Relaxed structures from a DFT study of the gas-phase protolysis TaCl5 + HCOOH → Ta(HCOO)Cl4 + HCl

They can include metastable forms and fragments. Learned potentials proposed many of the starting structures.

A free molecule (1 C, 4 Cl, 1 H, 2 O and 1 Ta atoms, singlet), relaxed in ωB97X-D3(BJ):
9
pbc="F F F"
Ta 0.639 0.559 -0.136
Cl 1.815 0.808 -2.054
Cl -1.055 1.975 -0.823
Cl 1.458 2.042 1.365
Cl 1.981 -1.165 0.624
O -0.656 -1.027 -0.852
C -1.249 -1.089 0.264
H -2.067 -1.807 0.439
O -0.866 -0.295 1.173

The reactants' complex (1 C, 5 Cl, 2 H, 2 O and 1 Ta atoms, singlet), relaxed in ωB97X-D3(BJ):
11
pbc="F F F"
Ta 1.308 0.195 -0.225
Cl 1.117 -0.176 -2.492
Cl 2.339 -1.827 0.106
Cl 3.182 1.45 -0.262
Cl -0.131 2.101 -0.512
Cl 0.866 0.386 2.057
O -0.579 -0.964 -0.169
C -1.739 -0.819 0.214
H -2.417 -1.687 0.268
O -2.29 0.293 0.58
H -1.657 1.049 0.436
